Relaxed point defects in Cs2AgBr3 (Pnma)

Each is one defect in a periodic cell, named by the atoms that it adds and removes. Nearby atoms may have rearranged, and its site needn't be the most stable one. Unless it was free, the lattice is the bulk crystal's, which may come from another functional.

One Br vacancy (Ag12Br35Cs24, net moment 1 μB), relaxed in r2SCAN+rVV10:
71
Lattice="13.6483 0 0 13.6483 14.0504 0 13.6483 0 14.2816" pbc="T T T"
Cs 9.235 1.171 0.287
Cs 9.214 5.886 0.281
Cs 22.862 10.506 0.281
Br 1.892 1.171 0.645
Br 15.486 5.887 0.695
Br 15.486 10.505 0.695
Br 6.055 1.171 1.955
Br 19.684 5.893 1.971
Br 19.684 10.499 1.971
Cs 13.483 3.528 2.492
Cs 13.486 8.196 2.546
Cs 27.132 12.864 2.492
Ag 17.152 1.171 2.81
Ag 17.128 5.953 2.818
Ag 17.128 10.44 2.818
Br 9.869 3.529 3.014
Br 23.517 12.863 3.014
Br 23.551 8.196 3.061
Br 16.719 3.544 4.086
Br 16.719 12.848 4.086
Ag 10.257 1.171 4.312
Br 16.674 8.196 4.259
Ag 10.357 5.844 4.374
Ag 24.005 10.549 4.374
Cs 20.287 3.514 4.66
Cs 20.301 8.196 4.671
Cs 20.287 12.878 4.66
Br 12.832 1.171 5.111
Br 12.92 5.825 5.202
Br 26.568 10.567 5.202
Br 8.669 1.171 6.469
Br 22.322 5.831 6.467
Br 22.322 10.561 6.467
Cs 15.98 1.171 6.678
Cs 16.096 5.792 7.044
Cs 29.744 10.6 7.044
Cs 11.295 3.494 7.428
Cs 24.922 8.196 7.406
Cs 24.944 12.898 7.428
Br 18.616 3.364 7.919
Br 18.657 8.196 7.871
Br 32.264 13.028 7.919
Br 28.082 8.196 9.137
Br 14.485 3.37 9.184
Br 28.134 13.022 9.184
Cs 20.623 5.818 9.649
Cs 20.623 10.574 9.649
Cs 20.742 1.171 9.671
Ag 16.982 2.572 9.935
Ag 30.631 13.82 9.935
Ag 30.673 8.196 10.063
Br 24.266 1.171 10.191
Br 24.248 5.846 10.151
Br 24.248 10.546 10.151
Br 17.374 5.739 11.149
Br 31.022 10.653 11.149
Ag 23.808 3.528 11.493
Ag 23.846 8.196 11.483
Ag 23.808 12.865 11.493
Cs 27.494 5.838 11.766
Cs 27.494 10.554 11.766
Cs 13.764 1.171 11.862
Br 21.248 3.5 12.342
Br 21.27 8.196 12.278
Br 34.896 12.892 12.342
Br 25.448 3.543 13.619
Br 25.487 8.196 13.601
Br 39.096 12.85 13.619
Cs 31.711 8.196 13.876
Cs 18.079 3.579 14.014
Cs 31.727 12.814 14.014
